Relaxed point defects in AgGaZnSe3 (C2221)

Each is one defect in a periodic cell, named by the atoms that it adds and removes. Nearby atoms may have rearranged, and its site needn't be the most stable one. Unless it was free, the lattice is the bulk crystal's, which may come from another functional.

Zn in place of one Se atom (Ag8Ga8Se23Zn9, charge -1, atomic moments summing to 0.6 μB), relaxed in r2SCAN+rVV10:
48
Lattice="8.3294 -2.9675 -5.7649 8.3294 -2.9675 5.7649 -8.3294 -8.9026 0" pbc="T T T"
Se 5.493 -7.365 -4.499
Se 2.893 -10.275 -4.288
Se 8.297 -4.543 -4.302
Zn 4.138 -11.927 -3.038
Ag 6.771 -8.963 -2.862
Ga 1.524 -8.682 -2.907
Ga 9.658 -5.946 -2.879
Ag 6.905 -2.807 -2.852
Zn 4.307 -5.952 -2.847
Se 11.127 -4.537 -1.601
Se 3.013 -7.466 -1.451
Se -2.61 -7.397 -1.53
Se 2.85 -1.497 -1.521
Se 5.308 -10.536 -1.429
Se 0.162 -10.217 -1.432
Se 8.263 -7.331 -1.448
Se 5.565 -4.49 -1.32
Se 0.092 -4.27 -1.35
Ga 6.83 -11.821 -0.067
Ga -1.313 -8.892 -0.093
Zn -4.159 -5.99 -0.135
Ag -6.942 -8.819 0.003
Ga 6.918 -5.963 0.04
Zn 12.383 -5.968 -0.025
Zn 4.117 -2.983 -0.016
Ga -1.392 -2.935 0.015
Ag 1.531 -11.86 0.065
Zn 4.171 -8.969 0.053
Ag 1.518 -5.989 0.056
Ag 9.462 -8.806 0.379
Se -2.806 -10.301 1.216
Se 5.402 -13.34 1.254
Zn 8.261 -10.773 1.399
Se -0.018 -7.55 1.45
Se 5.47 -7.352 1.405
Se 8.383 -4.635 1.424
Se 11.212 -7.357 1.627
Se 2.842 -4.363 1.595
Se 2.86 -10.284 1.652
Ag 7.357 -8.739 2.58
Ag 6.802 -3.065 2.771
Zn 4.293 -11.889 2.885
Ga 1.318 -8.927 2.938
Ga 9.779 -5.914 2.924
Zn 4.085 -6.009 2.982
Se -0.131 -10.324 4.224
Se 2.627 -7.447 4.374
Se 5.455 -4.555 4.422

Zn in place of one Se atom (Ag8Ga8Se23Zn9, charge -3, atomic moments summing to 0.5 μB), loosely relaxed in r2SCAN+rVV10:
48
Lattice="8.3294 -2.9675 -5.7649 8.3294 -2.9675 5.7649 -8.3294 -8.9026 0" pbc="T T T"
Se 5.453 -7.279 -4.481
Se 8.273 -4.415 -4.338
Se 2.714 -10.211 -4.2
Zn 4.086 -11.869 -3.033
Ga 1.286 -8.442 -2.981
Ga 9.679 -5.88 -2.978
Ag 6.751 -8.954 -2.933
Ag 6.674 -2.828 -2.774
Zn 4.378 -5.814 -2.717
Se 8.302 -7.293 -1.688
Se 11.117 -4.501 -1.596
Se 5.3 -10.48 -1.461
Se 0.086 -10.164 -1.498
Se 2.969 -7.458 -1.516
Se 2.87 -1.48 -1.505
Se -2.866 -7.524 -1.298
Se 0.058 -4.275 -1.299
Se 5.707 -4.582 -1.189
Ag 9.918 -8.772 -0.158
Zn 4.272 -3.019 -0.162
Ag -6.947 -8.752 -0.081
Ag 1.202 -12.032 0.043
Ga 7 -11.486 -0.006
Ga -1.347 -8.959 -0.031
Zn 4.056 -8.998 0.02
Zn -4.246 -5.964 0.049
Zn 12.469 -5.864 0
Ga -1.386 -2.879 0.031
Ag 1.579 -5.968 0.057
Ga 7.782 -7.548 0.857
Se 5.525 -13.176 1.211
Se -2.815 -10.339 1.3
Se 5.313 -7.33 1.265
Zn 8.252 -10.051 1.412
Se -0.006 -7.548 1.407
Se 8.302 -5.051 1.387
Se 2.717 -10.416 1.534
Se 2.893 -4.272 1.515
Se 11.288 -7.313 1.616
Ag 7.023 -3.16 2.679
Zn 4.235 -11.891 2.813
Ga 1.321 -8.96 2.868
Zn 4.161 -5.91 2.869
Ga 9.821 -5.909 2.972
Ag 6.725 -8.749 3.064
Se -0.173 -10.219 4.223
Se 2.819 -7.549 4.177
Se 5.481 -4.491 4.397

Zn in place of one Ag atom (Ag7Ga8Se24Zn9, charge +1), relaxed in r2SCAN+rVV10:
48
Lattice="8.3294 -2.9675 -5.7649 8.3294 -2.9675 5.7649 -8.3294 -8.9026 0" pbc="T T T"
Se 5.512 -7.333 -4.441
Se 8.383 -4.506 -4.403
Se 2.786 -10.4 -4.293
Zn 4.239 -11.899 -2.905
Ga 1.35 -8.928 -2.925
Ag 6.881 -8.901 -2.868
Zn 4.2 -5.934 -2.893
Ga 9.759 -5.909 -2.91
Ag 6.889 -2.979 -2.878
Se 2.847 -7.553 -1.627
Se 11.178 -4.507 -1.574
Se 8.332 -7.231 -1.488
Se 2.769 -1.457 -1.494
Se 0.015 -10.27 -1.444
Se 0.02 -4.339 -1.413
Se 5.515 -10.502 -1.345
Se -2.797 -7.486 -1.307
Se 5.471 -4.511 -1.343
Ag 1.476 -11.877 0.025
Ga 6.931 -11.9 0.034
Zn -6.884 -8.907 0.005
Ga -1.362 -8.918 0.01
Zn 4.134 -8.924 -0.034
Ag 9.795 -8.829 0.001
Ag 1.485 -6.03 0.006
Zn -4.183 -5.923 -0.02
Ga 6.937 -5.913 -0.018
Zn 12.424 -5.926 0.004
Ga -1.397 -2.96 -0.043
Zn 4.113 -2.961 0.008
Se 5.469 -13.292 1.349
Se -2.811 -10.34 1.319
Se 5.498 -7.355 1.281
Se 8.331 -10.507 1.403
Se 8.31 -4.563 1.441
Se 0.01 -7.597 1.489
Se 2.829 -4.388 1.533
Se 2.868 -10.316 1.558
Se 11.155 -7.288 1.606
Zn 4.238 -11.833 2.905
Ga 1.444 -8.928 2.902
Ag 6.875 -8.885 2.878
Zn 4.221 -5.956 2.851
Ga 9.663 -5.907 2.905
Ag 6.873 -2.967 2.934
Se 2.839 -7.476 4.219
Se 0.073 -10.339 4.398
Se 5.456 -4.53 4.438

Zn in place of one Ga atom (Ag8Ga7Se24Zn9, charge -1), relaxed in r2SCAN+rVV10:
48
Lattice="8.3294 -2.9675 -5.7649 8.3294 -2.9675 5.7649 -8.3294 -8.9026 0" pbc="T T T"
Se 5.499 -7.367 -4.452
Se 8.33 -4.597 -4.339
Se 2.873 -10.3 -4.212
Zn 4.232 -11.91 -2.918
Ga 1.381 -8.947 -2.89
Ag 6.877 -8.926 -2.855
Zn 4.229 -5.951 -2.89
Ga 9.716 -5.942 -2.88
Ag 6.884 -2.96 -2.881
Se 2.828 -7.49 -1.59
Se 11.155 -4.525 -1.565
Se 2.84 -1.556 -1.582
Se 0.023 -10.266 -1.473
Se 0.003 -4.336 -1.457
Se 8.318 -7.274 -1.43
Se 5.466 -10.477 -1.316
Se -2.848 -7.499 -1.329
Se 5.474 -4.513 -1.327
Zn -4.192 -5.957 -0.051
Ag 1.446 -11.862 0.004
Ga 6.942 -11.873 -0.002
Ag -6.838 -8.902 0.021
Zn -1.372 -8.914 -0.009
Zn 4.086 -8.901 -0.012
Ag 9.788 -8.898 0.018
Ag 1.449 -5.963 0.023
Ga 6.933 -5.909 -0.002
Zn 12.442 -5.926 -0.01
Ga -1.383 -2.994 -0.004
Zn 4.11 -2.942 0.036
Se 5.479 -13.276 1.316
Se -2.844 -10.329 1.312
Se 5.487 -7.344 1.295
Se 8.326 -10.525 1.436
Se -0.005 -7.546 1.458
Se 8.312 -4.57 1.454
Se 2.816 -10.293 1.562
Se 11.175 -7.337 1.564
Se 2.828 -4.386 1.565
Zn 4.22 -11.823 2.887
Ga 1.371 -8.85 2.872
Ag 6.829 -8.918 2.887
Zn 4.217 -5.946 2.876
Ga 9.713 -5.928 2.88
Ag 6.839 -2.937 2.913
Se 2.841 -7.474 4.209
Se 0.021 -10.246 4.332
Se 5.49 -4.542 4.452

Ga in place of one Se atom (Ag8Ga9Se23Zn8, charge +1), relaxed in r2SCAN+rVV10:
48
Lattice="8.3294 -2.9675 -5.7649 8.3294 -2.9675 5.7649 -8.3294 -8.9026 0" pbc="T T T"
Se 5.482 -7.388 -4.47
Se 2.78 -10.269 -4.252
Se 8.303 -4.643 -4.274
Zn 4.084 -11.948 -3.007
Ga 9.69 -6.021 -2.851
Zn 4.327 -5.927 -2.86
Ag 6.768 -8.958 -2.838
Ga 1.571 -8.662 -2.841
Ag 6.938 -2.897 -2.836
Se 11.121 -4.577 -1.571
Se 0.128 -10.152 -1.514
Se 2.81 -1.556 -1.501
Se 5.245 -10.495 -1.434
Se -2.78 -7.56 -1.413
Se 2.996 -7.402 -1.44
Se 8.255 -7.374 -1.393
Se 0.066 -4.347 -1.391
Se 5.562 -4.499 -1.3
Ga 6.725 -11.738 -0.064
Ag 1.439 -11.895 -0.015
Ag -6.969 -8.914 0.022
Ga -1.335 -8.944 -0.025
Ag 9.838 -8.869 0.037
Zn -4.178 -6.005 -0.03
Zn 12.427 -5.968 -0.002
Ga -1.39 -3.001 0.02
Zn 4.11 -3.012 0.014
Zn 4.063 -8.982 0.063
Ag 1.464 -5.996 0.098
Ga 6.937 -5.947 0.055
Se 5.468 -13.322 1.304
Se -2.833 -10.332 1.279
Se 5.487 -7.408 1.35
Ga 8.255 -10.546 1.43
Se -0.054 -7.565 1.474
Se 8.328 -4.592 1.472
Se 2.766 -10.346 1.62
Se 11.179 -7.364 1.633
Se 2.855 -4.424 1.608
Zn 4.172 -11.957 2.857
Ga 1.278 -8.96 2.92
Ga 9.724 -5.926 2.92
Ag 6.828 -2.984 2.907
Ag 6.869 -8.84 2.964
Zn 4.182 -6.001 2.955
Se 2.74 -7.557 4.275
Se -0.125 -10.231 4.393
Se 5.482 -4.574 4.458

Ga in place of one Se atom (Ag8Ga9Se23Zn8, charge +3), relaxed in r2SCAN+rVV10:
48
Lattice="8.3294 -2.9675 -5.7649 8.3294 -2.9675 5.7649 -8.3294 -8.9026 0" pbc="T T T"
Se 5.53 -7.36 -4.511
Se 8.295 -4.524 -4.328
Se 2.817 -10.308 -4.213
Zn 4.244 -11.901 -2.967
Ga 1.337 -8.838 -3.006
Ga 9.741 -5.875 -2.979
Zn 4.256 -6.044 -2.939
Ag 6.835 -8.843 -2.843
Ag 6.837 -3.089 -2.685
Se 2.781 -7.497 -1.592
Se 11.209 -4.519 -1.609
Se -0.04 -4.24 -1.552
Se 0.027 -10.217 -1.5
Se 8.401 -7.264 -1.489
Se 2.824 -1.585 -1.536
Se 5.498 -10.502 -1.39
Se -2.863 -7.518 -1.331
Se 5.396 -4.683 -1.208
Zn 3.512 -9.52 -0.523
Ga 7.396 -5.497 -0.317
Ag 1.673 -11.682 -0.102
Ag 9.974 -8.82 -0.093
Ag 1.369 -5.891 -0.099
Ga 6.912 -11.881 0.006
Ag -6.848 -8.916 0.012
Ga -1.342 -8.893 -0.025
Zn 12.495 -5.853 0.026
Ga -1.37 -2.934 -0.01
Zn 4.145 -2.928 0.016
Zn -4.184 -5.986 0.07
Se 8.37 -10.416 1.266
Se -2.8 -10.302 1.259
Se 5.576 -13.314 1.391
Se -0.04 -7.473 1.414
Se 8.498 -4.412 1.43
Se 2.794 -4.385 1.486
Se 11.267 -7.342 1.561
Se 2.92 -10.227 1.721
Ga 4.83 -8.18 2.078
Ga 9.797 -5.94 2.821
Ag 6.925 -2.873 2.834
Zn 4.26 -12.013 2.933
Ga 1.233 -8.851 2.869
Ag 7.051 -9.07 3.005
Zn 3.806 -5.456 3.356
Se 2.915 -7.56 4.129
Se 0.015 -10.244 4.358
Se 5.59 -4.389 4.453

Ga in place of one Se atom (Ag8Ga9Se23Zn8, charge -1), relaxed in r2SCAN+rVV10:
48
Lattice="8.3294 -2.9675 -5.7649 8.3294 -2.9675 5.7649 -8.3294 -8.9026 0" pbc="T T T"
Se 5.486 -7.388 -4.481
Se 2.962 -10.365 -4.276
Se 8.256 -4.516 -4.297
Zn 4.224 -11.949 -2.955
Ga 1.444 -8.946 -2.944
Ga 9.629 -5.908 -2.883
Ag 6.763 -8.989 -2.835
Zn 4.23 -6.021 -2.843
Ag 6.834 -2.863 -2.778
Se 11.128 -4.541 -1.586
Se 2.907 -7.577 -1.519
Se -2.593 -7.407 -1.524
Se 8.221 -7.278 -1.474
Se 2.842 -1.512 -1.524
Se 0.133 -10.339 -1.356
Se 5.384 -10.569 -1.331
Se 5.469 -4.539 -1.305
Se 0.052 -4.281 -1.338
Ga -1.314 -8.916 -0.077
Zn -4.163 -5.987 -0.131
Ga 6.902 -11.92 0.023
Zn 4.148 -8.959 0.038
Ag -6.919 -8.853 0.021
Ag 1.51 -6.034 0.018
Zn 12.382 -5.967 -0.017
Zn 4.078 -2.994 0.004
Ga -1.416 -2.939 0.029
Ga 6.863 -5.962 0.056
Ag 1.571 -11.925 0.161
Ag 9.307 -8.654 0.452
Se -2.811 -10.328 1.225
Se 5.406 -13.363 1.299
Ga 8.305 -10.672 1.447
Se 5.369 -7.312 1.417
Se -0.023 -7.571 1.467
Se 8.343 -4.659 1.454
Se 11.214 -7.349 1.627
Se 2.771 -4.366 1.594
Se 2.868 -10.277 1.68
Ag 7.314 -8.672 2.516
Ag 6.773 -3.078 2.804
Zn 4.291 -11.888 2.909
Ga 9.76 -5.939 2.938
Ga 1.316 -8.936 2.967
Zn 3.995 -5.993 3.013
Se -0.117 -10.364 4.248
Se 2.569 -7.445 4.437
Se 5.42 -4.572 4.434

Ga in place of one Se atom (Ag8Ga9Se23Zn8, charge -3), relaxed in r2SCAN+rVV10:
48
Lattice="8.3294 -2.9675 -5.7649 8.3294 -2.9675 5.7649 -8.3294 -8.9026 0" pbc="T T T"
Se 5.5 -7.372 -4.465
Se 8.41 -4.57 -4.261
Se 2.869 -10.471 -4.214
Ga 1.095 -8.565 -3.601
Zn 4.267 -12.097 -3.135
Ga 9.884 -6.054 -2.977
Ag 6.856 -8.882 -2.79
Zn 4.234 -5.982 -2.821
Ag 6.966 -2.815 -2.813
Se 2.684 -7.506 -1.798
Se 5.244 -10.531 -1.57
Se 0.145 -10.055 -1.558
Se 11.238 -4.589 -1.615
Se 8.48 -7.286 -1.533
Se 2.899 -1.596 -1.52
Se 5.642 -4.567 -1.421
Se -2.797 -7.544 -1.278
Se 0.176 -4.278 -1.271
Ag 1.43 -11.853 -0.206
Zn 3.924 -8.868 -0.184
Ag -6.9 -8.901 -0.066
Zn 4.232 -3.123 -0.073
Ga 6.723 -11.541 -0.01
Ga -1.286 -8.983 -0.027
Zn 12.475 -5.923 0.043
Ag 9.628 -9.029 0.141
Zn -4.257 -6.087 0.064
Ag 1.689 -6.074 0.104
Ga 6.972 -6.101 0.072
Ga -1.325 -2.932 0.094
Ga 5.536 -7.735 1.084
Se 5.489 -13.194 1.318
Se -2.643 -10.53 1.253
Se 7.42 -9.687 1.371
Se 8.442 -4.565 1.421
Se 0.001 -7.555 1.482
Se 2.712 -10.364 1.602
Se 11.177 -7.368 1.554
Se 3.113 -4.521 1.614
Zn 4.185 -11.835 2.902
Ga 9.768 -5.92 2.876
Ga 1.369 -8.9 2.966
Zn 4.579 -6.342 2.985
Ag 7.068 -3.032 3.062
Ag 6.333 -8.214 3.462
Se 2.778 -7.517 4.36
Se -0.092 -10.07 4.493
Se 5.532 -4.534 4.53

Ga in place of one Se atom (Ag8Ga9Se23Zn8, charge -2, atomic moments summing to 0.5 μB), relaxed in r2SCAN+rVV10:
48
Lattice="8.3294 -2.9675 -5.7649 8.3294 -2.9675 5.7649 -8.3294 -8.9026 0" pbc="T T T"
Se 5.472 -7.373 -4.468
Se 8.269 -4.483 -4.321
Se 2.907 -10.366 -4.206
Zn 4.197 -11.952 -2.935
Ag 6.763 -8.992 -2.855
Ga 1.349 -8.899 -2.939
Ga 9.637 -5.893 -2.912
Zn 4.208 -6.031 -2.824
Ag 6.827 -2.84 -2.806
Se 11.124 -4.556 -1.567
Se 2.895 -7.591 -1.508
Se 8.246 -7.283 -1.512
Se 2.86 -1.517 -1.539
Se -2.675 -7.405 -1.422
Se 5.405 -10.575 -1.346
Se 0.097 -10.348 -1.319
Se 5.49 -4.544 -1.323
Se 0.044 -4.277 -1.317
Ga -1.356 -8.926 -0.05
Zn -4.226 -6.01 -0.068
Ga 6.999 -11.856 0.024
Zn 4.172 -8.972 0.021
Ag -6.888 -8.815 -0.013
Ag 1.51 -6.037 0.02
Ga 6.888 -5.99 0.027
Zn 12.385 -5.971 0.021
Zn 4.091 -3.005 -0.013
Ga -1.42 -2.929 0.04
Ag 1.557 -11.917 0.157
Ag 9.336 -8.663 0.394
Se 5.43 -13.335 1.262
Se -2.835 -10.351 1.258
Se 5.389 -7.313 1.384
Se 8.356 -4.687 1.444
Ga 8.288 -10.578 1.473
Se -0.019 -7.586 1.465
Se 11.202 -7.366 1.638
Se 2.787 -4.362 1.582
Se 2.892 -10.29 1.66
Ag 7.243 -8.683 2.602
Ag 6.785 -3.116 2.792
Zn 4.333 -11.88 2.899
Ga 1.342 -8.947 2.957
Zn 4.034 -6.013 2.98
Ga 9.758 -5.956 2.951
Se -0.11 -10.378 4.206
Se 2.627 -7.452 4.373
Se 5.414 -4.57 4.443

Ga in place of one Se atom (Ag8Ga9Se23Zn8, charge -4, atomic moments summing to 0.7 μB), relaxed in r2SCAN+rVV10:
48
Lattice="8.3294 -2.9675 -5.7649 8.3294 -2.9675 5.7649 -8.3294 -8.9026 0" pbc="T T T"
Se 5.516 -7.367 -4.443
Se 8.418 -4.523 -4.26
Se 2.842 -10.412 -4.169
Ga 0.957 -8.529 -3.696
Zn 4.3 -11.986 -3.036
Ga 9.851 -6.016 -2.963
Ag 6.858 -8.929 -2.791
Zn 4.193 -5.987 -2.814
Ag 6.921 -2.813 -2.808
Se 2.679 -7.559 -1.829
Se 0.119 -10.05 -1.571
Se 11.241 -4.578 -1.618
Se 8.492 -7.317 -1.537
Se 2.898 -1.615 -1.534
Se 5.441 -10.617 -1.435
Se 5.628 -4.58 -1.426
Se -2.82 -7.526 -1.264
Se 0.166 -4.256 -1.232
Zn 4.09 -8.869 -0.3
Ag 1.512 -11.764 -0.192
Ag -6.846 -8.85 -0.08
Zn 4.233 -3.114 -0.089
Ga -1.299 -8.968 -0.029
Zn -4.272 -6.063 0.078
Ag 1.73 -6.119 0.075
Ga 6.994 -6.103 0.06
Zn 12.431 -5.917 0.099
Ga -1.331 -2.902 0.115
Ga 7.132 -11.607 0.225
Ag 9.525 -9.174 0.202
Ga 5.469 -7.606 1.13
Se -2.716 -10.471 1.246
Se 5.482 -13.247 1.315
Se 8.518 -4.586 1.34
Se 2.878 -10.337 1.539
Se 7.299 -9.402 1.489
Se 0.034 -7.586 1.465
Se 11.127 -7.42 1.546
Se 3.066 -4.493 1.6
Zn 4.233 -11.88 2.879
Ga 1.389 -9.04 2.894
Ga 9.758 -5.941 2.877
Ag 6.946 -3.2 2.864
Zn 4.447 -6.261 3.013
Ag 6.231 -8.079 3.55
Se -0.075 -10.31 4.248
Se 2.692 -7.566 4.359
Se 5.49 -4.521 4.557

Ga in place of one Ag atom (Ag7Ga9Se24Zn8, charge +2), loosely relaxed in r2SCAN+rVV10:
48
Lattice="8.3294 -2.9675 -5.7649 8.3294 -2.9675 5.7649 -8.3294 -8.9026 0" pbc="T T T"
Se 5.514 -7.327 -4.431
Se 8.387 -4.474 -4.416
Se 2.774 -10.427 -4.304
Zn 4.26 -11.948 -2.894
Ga 1.311 -8.911 -2.913
Ag 6.881 -8.904 -2.869
Zn 4.185 -5.928 -2.896
Ga 9.793 -5.922 -2.9
Ag 6.883 -2.963 -2.869
Se 2.857 -7.573 -1.647
Se 11.176 -4.507 -1.563
Se 8.316 -7.211 -1.512
Se 2.76 -1.432 -1.474
Se 5.519 -10.516 -1.358
Se 0.018 -10.278 -1.439
Se 5.463 -4.502 -1.359
Se 0.026 -4.351 -1.392
Se -2.774 -7.472 -1.294
Ga -1.426 -2.972 -0.079
Ag 1.477 -11.879 0.031
Ga -6.892 -8.903 0.004
Ga -1.345 -8.92 0.016
Zn 4.147 -8.925 -0.043
Ag 9.784 -8.784 -0.01
Ag 1.488 -6.076 0.002
Zn -4.164 -5.899 -0.044
Ga 6.924 -5.903 -0.027
Zn 12.414 -5.93 0.009
Zn 4.141 -2.98 0.041
Ga 6.901 -11.891 0.074
Se -2.79 -10.348 1.321
Se 5.498 -7.354 1.275
Se 5.45 -13.295 1.368
Se 8.339 -10.495 1.385
Se 8.307 -4.562 1.433
Se 2.882 -10.322 1.548
Se 0.013 -7.611 1.514
Se 2.816 -4.401 1.515
Se 11.148 -7.272 1.62
Zn 4.216 -5.958 2.839
Zn 4.268 -11.787 2.91
Ga 1.49 -8.922 2.891
Ag 6.883 -8.875 2.869
Ga 9.623 -5.923 2.899
Ag 6.872 -2.992 2.933
Se 2.832 -7.459 4.232
Se 0.075 -10.368 4.409
Se 5.438 -4.527 4.432

Ga in place of one Zn atom (Ag8Ga9Se24Zn7, charge +1), relaxed in r2SCAN+rVV10:
48
Lattice="8.3294 -2.9675 -5.7649 8.3294 -2.9675 5.7649 -8.3294 -8.9026 0" pbc="T T T"
Se 5.489 -7.355 -4.462
Se 8.323 -4.582 -4.339
Se 2.834 -10.306 -4.201
Zn 4.178 -11.881 -2.894
Ga 1.368 -8.946 -2.869
Ag 6.866 -8.882 -2.88
Zn 4.266 -5.922 -2.899
Ga 9.715 -5.926 -2.9
Ag 6.865 -2.977 -2.878
Se 11.163 -4.529 -1.562
Se 2.823 -1.537 -1.59
Se 2.852 -7.504 -1.54
Se 8.353 -7.296 -1.45
Se 0 -4.332 -1.457
Se -0.011 -10.273 -1.423
Se 5.495 -10.439 -1.304
Se -2.865 -7.498 -1.32
Se 5.484 -4.522 -1.317
Ga 6.972 -5.921 -0.053
Ag 1.455 -11.899 0.023
Ga 6.977 -11.884 0.039
Ag -6.868 -8.9 0.004
Ga -1.407 -8.905 -0.002
Ga 4.13 -8.899 0.002
Ag 9.817 -8.899 0.015
Zn 12.441 -5.964 -0.02
Zn -4.232 -5.927 -0.006
Ag 1.457 -5.915 0.019
Ga -1.38 -2.978 -0.01
Zn 4.104 -2.936 -0.016
Se 5.493 -13.297 1.297
Se -2.846 -10.31 1.326
Se 5.509 -7.372 1.298
Se -0.026 -7.531 1.421
Se 8.305 -4.594 1.447
Se 8.354 -10.512 1.457
Se 2.843 -10.29 1.536
Se 2.845 -4.357 1.545
Se 11.178 -7.348 1.575
Zn 4.251 -11.895 2.872
Ag 6.861 -8.93 2.909
Ga 1.361 -8.849 2.875
Zn 4.183 -5.922 2.873
Ga 9.715 -5.941 2.875
Ag 6.853 -2.967 2.901
Se 2.836 -7.484 4.185
Se 0.003 -10.238 4.304
Se 5.49 -4.551 4.427

Ga in place of one Zn atom (Ag8Ga9Se24Zn7, charge -1), relaxed in r2SCAN+rVV10:
48
Lattice="8.3294 -2.9675 -5.7649 8.3294 -2.9675 5.7649 -8.3294 -8.9026 0" pbc="T T T"
Se 5.579 -7.355 -4.445
Se 8.334 -4.586 -4.311
Se 2.893 -10.232 -4.173
Zn 4.281 -5.824 -3.055
Zn 4.293 -11.894 -2.954
Ga 1.37 -8.754 -2.99
Ga 9.708 -5.936 -2.855
Ag 6.88 -8.98 -2.823
Ag 6.929 -2.931 -2.816
Se 2.442 -6.901 -1.986
Se 11.138 -4.437 -1.626
Se 0.115 -10.19 -1.468
Se -0.041 -4.32 -1.467
Se 2.823 -1.674 -1.452
Se 8.321 -7.295 -1.438
Se 5.456 -10.538 -1.346
Se -2.732 -7.506 -1.272
Se 5.522 -4.539 -1.344
Ga 3.469 -8.927 -0.271
Ga 6.886 -11.926 -0.066
Zn 12.45 -5.798 -0.089
Ga -1.295 -8.926 0.032
Ag 9.801 -8.889 0.033
Ga 6.918 -5.97 0.036
Zn -4.146 -5.931 0.005
Zn 4.128 -3.082 0.034
Ga -1.371 -2.932 -0.034
Ag 1.574 -11.753 0.071
Ag -6.78 -8.904 0.112
Ag 1.382 -5.905 0.175
Se 5.374 -7.38 1.196
Se 8.218 -10.519 1.312
Se -2.793 -10.369 1.278
Se 5.505 -13.307 1.354
Se 11.211 -7.209 1.426
Se 8.383 -4.592 1.382
Se 0.085 -7.66 1.541
Se 2.856 -4.399 1.646
Se 2.897 -10.514 1.887
Ag 6.8 -8.857 2.786
Zn 4.283 -6.021 2.881
Ga 9.729 -5.962 2.864
Ag 6.918 -3.03 2.859
Ga 1.446 -9.039 3.022
Zn 4.294 -12.036 3.102
Se 2.863 -7.506 4.254
Se 0.004 -10.369 4.394
Se 5.473 -4.519 4.431

One Ag vacancy (Ag17Ga18Se54Zn18, charge -1), relaxed in r2SCAN+rVV10:
107
Lattice="8.3294 8.9026 -5.7649 -8.3294 8.9026 5.7649 8.3294 8.9026 11.5298" pbc="T T T"
Ag 6.982 8.791 -3.004
Zn 4.227 5.918 -2.877
Zn 4.23 11.863 -2.91
Se 2.843 4.364 -1.575
Se 2.834 10.318 -1.577
Se 8.3 10.523 -1.479
Se 5.528 7.361 -1.352
Se 5.453 13.298 -1.315
Zn 4.041 14.909 -0.063
Ag 1.477 5.911 -0.001
Zn 4.132 8.9 -0.03
Ag 1.47 11.903 -0.003
Ga 6.938 11.887 -0.028
Se 0.206 16.294 1.248
Se 5.496 10.468 1.301
Se 5.473 16.405 1.31
Se -0.014 4.321 1.443
Se 0.01 10.257 1.436
Se 8.33 13.226 1.434
Se 2.855 7.493 1.554
Se 2.838 13.462 1.563
Ga 1.401 2.919 2.814
Ga 1.351 14.904 2.828
Zn 4.145 17.87 2.815
Ag -1.471 5.936 2.894
Zn 4.223 5.913 2.872
Zn -4.176 8.855 2.942
Ga 1.398 8.898 2.876
Ag 6.856 8.903 2.881
Ag -1.476 11.87 2.885
Zn 4.207 11.887 2.854
Ga 9.717 11.875 2.884
Ag 6.844 14.839 2.875
Zn 12.579 14.856 2.906
Se 2.831 4.347 4.158
Se 2.852 10.314 4.195
Se 11.17 13.292 4.202
Se 2.834 16.263 4.181
Se -5.65 7.487 4.313
Se 0.008 7.557 4.326
Se 8.339 10.512 4.328
Se 0.004 13.518 4.289
Se 8.324 16.453 4.323
Se 5.487 7.336 4.45
Se -2.853 10.316 4.45
Se 13.863 16.271 4.446
Se 5.465 19.219 4.426
Se 5.488 13.269 4.459
Ag 1.487 5.923 5.743
Ag 1.457 11.887 5.74
Zn 4.081 14.84 5.744
Ag 1.437 17.817 5.735
Ga 6.923 17.815 5.746
Ga -1.403 8.908 5.763
Zn 4.125 8.911 5.779
Zn -4.305 11.803 5.801
Ga 6.946 11.859 5.776
Ga -1.396 14.824 5.753
Ag 9.772 14.825 5.789
Zn 12.476 17.8 5.78
Zn 4.095 20.777 5.752
Se 5.528 10.432 7.112
Se -2.864 13.406 7.051
Se 5.485 16.389 7.066
Se 13.859 19.353 7.083
Se 5.48 22.334 7.072
Se -5.659 10.332 7.206
Se 0.004 10.259 7.201
Se 8.326 13.188 7.237
Se -0.005 16.176 7.202
Se 8.319 19.152 7.199
Se 2.842 7.491 7.337
Se 2.84 13.42 7.337
Se 11.168 16.392 7.338
Se 2.827 19.356 7.327
Ag -1.475 11.882 8.64
Zn 4.228 11.852 8.649
Ag 6.86 14.839 8.647
Zn 4.216 17.795 8.641
Ga 9.708 17.8 8.649
Ag 6.857 20.779 8.646
Ga 1.388 8.908 8.651
Ga 9.692 11.817 8.696
Ga 1.386 14.834 8.651
Ag 6.985 9.026 8.771
Se 2.842 10.309 9.979
Se 2.848 16.233 9.973
Se -0.002 13.487 10.097
Se 8.325 16.451 10.101
Se 8.326 22.404 10.07
Se 5.519 13.247 10.211
Se 5.483 19.216 10.219
Se 8.538 10.432 10.276
Ga 7.009 11.824 11.492
Zn 4.147 14.816 11.535
Ga -1.375 14.852 11.548
Ga 6.931 17.805 11.544
Ag 1.479 11.885 11.553
Ag 1.474 17.798 11.56
Zn 4.116 20.794 11.553
Ga 7.016 23.796 11.557
Se 5.528 22.363 12.834
Se 5.476 16.4 12.865
Se -0.016 16.208 13.005
Se 2.844 13.458 13.118
Se 2.851 19.373 13.112
Ga 1.422 14.895 14.462
